Relaxed structures: R-3m As(0001) on Pnma NiSi(011)

8 cells of As(0001) on 3 of NiSi(011), with [10-10] along [01-1]; the film is strained by +1.8% and −0.5% in the plane and −1.0% along its normal. The learned potential PET-MAD placed the film on the substrate, for up to three pairs of terminations. DFT then relaxed up to 6 Å on each side of the interface, with the rest of the substrate held and the rest of the film rigid, and the same atoms of each slab alone.

The interface (As64Ni60Si60), relaxed in r2SCAN+rVV10:
184
Lattice="0 6.486 0 -15.3269 0 0 0 0 40.32" pbc="T T F"
Si -14.452 1.439 6.734
Si -9.343 1.439 6.734
Si -4.234 1.439 6.734
Si -13.646 4.678 6.726
Si -8.537 4.678 6.726
Si -3.428 4.678 6.726
Ni -12.773 0.145 7.457
Ni -7.664 0.145 7.457
Ni -2.555 0.145 7.457
Ni -10.219 3.39 7.457
Ni -5.11 3.39 7.457
Ni -0.001 3.39 7.457
Ni -12.841 2.756 7.703
Ni -7.732 2.756 7.703
Ni -2.623 2.756 7.703
Ni -15.257 5.998 7.697
Ni -10.148 5.998 7.697
Ni -5.039 5.998 7.697
Si -11.15 1.446 8.379
Si -6.041 1.446 8.379
Si -0.932 1.446 8.379
Si -11.84 4.692 8.376
Si -6.731 4.692 8.376
Si -1.622 4.692 8.376
Si -14.39 2.918 9.441
Si -9.281 2.918 9.441
Si -4.172 2.918 9.441
Si -13.709 6.159 9.441
Si -8.6 6.159 9.441
Si -3.491 6.159 9.441
Ni -12.72 1.607 10.175
Ni -7.611 1.607 10.175
Ni -2.502 1.607 10.175
Ni -10.27 4.851 10.175
Ni -5.161 4.851 10.175
Ni -0.052 4.851 10.175
Ni -15.3 1.036 10.501
Ni -10.191 1.036 10.501
Ni -5.082 1.036 10.501
Ni -12.798 4.28 10.505
Ni -7.689 4.28 10.505
Ni -2.58 4.28 10.505
Si -11.139 2.966 11.286
Si -6.03 2.966 11.286
Si -0.921 2.966 11.286
Si -11.85 6.21 11.284
Si -6.741 6.21 11.284
Si -1.632 6.21 11.284
Si -13.687 1.331 12.227
Si -8.578 1.331 12.227
Si -3.469 1.331 12.227
Si -14.413 4.574 12.227
Si -9.304 4.574 12.227
Si -4.195 4.574 12.227
Ni -10.259 0.033 13.004
Ni -5.15 0.033 13.004
Ni -0.041 0.033 13.004
Ni -12.731 3.276 13.004
Ni -7.622 3.276 13.004
Ni -2.513 3.276 13.004
Ni -15.286 2.69 13.354
Ni -10.177 2.69 13.354
Ni -5.068 2.69 13.354
Ni -12.813 5.933 13.354
Ni -7.704 5.933 13.354
Ni -2.595 5.933 13.354
Si -11.858 1.392 14.13
Si -6.749 1.392 14.13
Si -1.64 1.392 14.13
Si -11.132 4.635 14.13
Si -6.023 4.635 14.13
Si -0.914 4.635 14.13
Si -13.704 3.013 15.079
Si -8.565 3.016 15.078
Si -3.471 3.005 15.118
Si -4.197 6.248 15.118
Si -14.427 6.258 15.077
Si -9.285 6.256 15.08
Ni -10.243 1.707 15.837
Ni -12.75 4.95 15.838
Ni -0.06 1.722 15.851
Ni -7.605 4.966 15.855
Ni -5.127 1.684 15.954
Ni -2.541 4.931 15.951
Ni -12.825 1.12 16.158
Ni -7.686 1.112 16.215
Ni -2.615 1.123 16.213
Ni -15.307 4.355 16.209
Ni -10.17 4.362 16.16
Ni -5.053 4.367 16.215
Si -11.849 3.055 16.902
Si -6.73 3.07 16.914
Si -11.147 6.3 16.901
Si -0.937 6.312 16.912
Si -1.643 3.036 17.054
Si -6.026 6.276 17.07
Si -14.405 1.367 17.909
Si -9.308 1.391 17.935
Si -13.693 4.638 17.932
Si -8.595 4.609 17.911
Si -4.166 1.33 18.12
Si -3.508 4.575 18.119
Ni -12.68 0.119 18.62
Ni -10.321 3.36 18.627
Ni -2.42 0.036 18.695
Ni -15.314 3.276 18.75
Ni -5.252 3.278 18.699
Ni -7.684 0.029 18.766
Ni -7.744 2.688 18.855
Ni -15.256 5.936 18.857
Ni -12.767 2.737 18.968
Ni -10.235 5.981 18.968
Ni -2.52 2.624 19.159
Ni -5.148 5.865 19.188
Si -6.126 1.395 19.708
Si -11.061 1.476 19.666
Si -1.547 4.634 19.695
Si -11.945 4.724 19.665
Si -0.784 1.289 19.93
Si -6.899 4.522 19.931
As -13.97 2.181 20.827
As -9.054 5.419 20.837
As -3.164 2.019 21.587
As -4.567 5.279 21.651
As -6.59 1.775 22.016
As -10.55 1.886 21.993
As -1.125 5.028 22.004
As -12.492 5.126 21.987
As -1.103 0.984 22.413
As -6.63 4.21 22.417
As -8.635 0.552 22.824
As -14.413 3.793 22.82
As -12.585 0.946 22.988
As -10.473 4.189 23.006
As -4.762 0.729 23.241
As -2.972 3.953 23.179
As -12.469 2.935 25.316
As -8.668 2.934 25.335
As -4.835 2.93 25.338
As -1.015 2.947 25.32
As -14.397 6.177 25.334
As -10.592 6.173 25.319
As -6.709 6.194 25.307
As -2.904 6.172 25.34
As -14.405 1.864 26.607
As -10.574 1.864 26.607
As -6.742 1.864 26.607
As -2.91 1.864 26.607
As -12.49 5.107 26.607
As -8.658 5.107 26.607
As -4.826 5.107 26.607
As -0.994 5.107 26.607
As -12.489 0.776 28.872
As -8.658 0.776 28.872
As -4.826 0.776 28.872
As -0.994 0.776 28.872
As -14.405 4.02 28.872
As -10.573 4.02 28.872
As -6.742 4.02 28.872
As -2.91 4.02 28.872
As -12.489 2.949 30.142
As -8.657 2.949 30.142
As -4.825 2.949 30.142
As -0.994 2.949 30.142
As -14.405 6.192 30.142
As -10.573 6.192 30.142
As -6.741 6.192 30.142
As -2.91 6.192 30.142
As -14.402 1.904 32.405
As -10.57 1.904 32.405
As -6.738 1.904 32.405
As -2.906 1.904 32.405
As -12.486 5.147 32.405
As -8.654 5.147 32.405
As -4.822 5.147 32.405
As -0.991 5.147 32.405
As -12.485 0.832 33.689
As -8.653 0.832 33.689
As -4.822 0.832 33.689
As -0.99 0.832 33.689
As -14.401 4.075 33.689
As -10.569 4.075 33.689
As -6.737 4.075 33.689
As -2.906 4.075 33.689

The strained slab of R-3m As(0001) alone (As64), relaxed in r2SCAN+rVV10:
64
Lattice="0 6.486 0 -15.3269 0 0 0 0 25.6" pbc="T T F"
As -14.402 1.786 6.854
As -10.57 1.786 6.853
As -6.742 1.787 6.852
As -2.909 1.782 6.852
As -12.486 5.028 6.855
As -8.655 5.028 6.852
As -4.822 5.028 6.852
As -0.992 5.029 6.852
As -12.486 0.715 8.138
As -8.656 0.714 8.14
As -4.828 0.716 8.137
As -0.992 0.716 8.138
As -14.403 3.958 8.139
As -10.569 3.958 8.138
As -6.74 3.961 8.138
As -2.907 3.956 8.136
As -12.49 2.898 10.395
As -8.655 2.899 10.394
As -4.824 2.897 10.394
As -0.993 2.897 10.396
As -14.405 6.141 10.396
As -10.573 6.141 10.395
As -6.741 6.141 10.395
As -2.909 6.141 10.394
As -14.405 1.829 11.666
As -10.573 1.829 11.666
As -6.741 1.829 11.666
As -2.91 1.829 11.666
As -12.489 5.072 11.666
As -8.657 5.072 11.666
As -4.825 5.072 11.666
As -0.994 5.072 11.666
As -12.489 0.742 13.931
As -8.657 0.742 13.931
As -4.825 0.742 13.931
As -0.993 0.742 13.931
As -14.405 3.985 13.931
As -10.573 3.985 13.931
As -6.741 3.985 13.931
As -2.909 3.985 13.931
As -12.488 2.914 15.201
As -8.657 2.914 15.201
As -4.825 2.914 15.201
As -0.993 2.914 15.201
As -14.404 6.157 15.201
As -10.572 6.157 15.201
As -6.741 6.157 15.201
As -2.909 6.157 15.201
As -14.401 1.869 17.464
As -10.569 1.869 17.464
As -6.738 1.869 17.464
As -2.906 1.869 17.464
As -12.485 5.112 17.464
As -8.653 5.112 17.464
As -4.822 5.112 17.464
As -0.99 5.112 17.464
As -12.485 0.797 18.748
As -8.653 0.797 18.748
As -4.821 0.797 18.748
As -0.989 0.797 18.748
As -14.4 4.04 18.748
As -10.569 4.04 18.748
As -6.737 4.04 18.748
As -2.905 4.04 18.748
